Relaxed structures from a DFT study of the aqueous cleavage of the Ga-O bond of Ga(OH)2(H2O)-OGa(OH)2(H2O) (a cluster model of Ga2O3) by HF with H3O⁺; 3 further explicit waters, its parts already together

They can include metastable forms and fragments. Learned potentials proposed many of the starting structures.

The reactants' complex (1 F, 2 Ga, 18 H and 11 O atoms, charge +1, singlet), relaxed in B3LYP-D4 in a continuum of water:
32
pbc="F F F"
O -2.633 0.791 -0.381
Ga -1.752 0.006 1.045
O -2.514 -0.049 2.694
O -1.404 -1.844 0.635
O -0.02 0.761 0.977
Ga 0.946 1.332 -0.566
O 0.598 -0.024 -1.903
O 2.004 2.815 -0.761
O -0.73 2.41 -1.133
F 0.44 -2.329 -0.868
O -1.84 -0.011 -2.863
O 2.308 -2.09 0.907
O 1.312 -0.45 2.888
O 2.645 0.323 -0.085
H -3.54 1.07 -0.18
H -2.892 0.807 2.948
H -2.18 -2.38 0.402
H -0.626 -2.073 -0.036
H 0.622 -0.962 -1.513
H 1.473 3.603 -0.951
H -1.584 1.925 -0.923
H -0.761 2.641 -2.076
H 1.62 -2.342 0.233
H -0.314 0.032 -2.338
H -2.294 0.172 -2.004
H -2.098 -0.912 -3.11
H 0.555 0.376 1.711
H 3.025 -2.739 0.841
H 2.037 0.05 3.292
H 1.748 -1.141 2.339
H 3.26 0.834 0.465
H 2.59 -0.599 0.311

The products' complex (1 F, 2 Ga, 18 H and 11 O atoms, charge +1, singlet), relaxed in B3LYP-D4 in a continuum of water:
32
pbc="F F F"
O -2.248 3.217 0.537
Ga -1.521 1.748 -0.271
O -2.051 1.311 -1.996
O -1.648 0.272 0.874
O 0.366 1.955 -0.547
Ga 0.5 -1.461 -1.71
O 1.228 0.18 -2.185
O -1.238 -1.031 -2.664
O -0.517 -1.808 -0.097
F 0.737 -2.979 -2.677
O 1.272 -2.169 1.853
O 0.234 0.127 2.818
O 2.233 -1.821 -0.623
O 1.797 2 1.63
H -2.289 3.977 -0.062
H -2.998 1.452 -2.149
H -1.946 -1.679 -2.523
H -2.554 0.111 1.181
H 0.887 0.482 -3.041
H -1.619 -0.111 -2.416
H -1.036 -0.995 0.261
H 0.04 -2.116 0.669
H -0.535 0.211 2.193
H 0.967 -1.38 2.373
H 1.371 -2.907 2.472
H 0.757 1.264 -1.196
H -0.121 0.251 3.711
H 0.95 1.977 0.282
H 2.089 -1.948 0.352
H 2.88 -1.103 -0.72
H 1.321 1.323 2.173
H 2.691 1.649 1.498

An intermediate (1 F, 2 Ga, 18 H and 11 O atoms, charge +1, singlet), relaxed in B3LYP-D4 in a continuum of water:
32
pbc="F F F"
O -2.635 1.03 1.243
Ga -1.828 0.688 -0.386
O -1.896 1.941 -1.739
O -2.286 -1.023 -0.955
O 0.053 0.567 -0.107
Ga 1.328 -0.908 -0.283
O 0.018 -2.066 -1.306
O 0.578 -1.759 1.405
O 1.968 -0.02 -1.996
F 2.653 -2.195 -0.442
O 0.082 1.127 -3.417
O -0.886 -0.136 2.891
O 2.59 0.219 0.832
O 1.481 1.244 2.96
H -2.732 1.979 1.418
H -2.78 2.05 -2.121
H -0.026 -1.183 1.966
H -2.828 -1.502 -0.309
H -0.95 -1.739 -1.213
H 0.113 -2.598 1.257
H 1.235 0.403 -2.553
H 2.473 -0.605 -2.583
H 0.489 1.432 -0.114
H -0.678 1.442 -2.856
H -0.31 0.501 -4.046
H 0.21 -2.115 -2.257
H -1.604 0.319 2.363
H 1.32 2.195 2.869
H 3.38 -0.269 1.112
H -1.301 -0.479 3.697
H 0.585 0.827 3.005
H 2.183 0.632 1.665
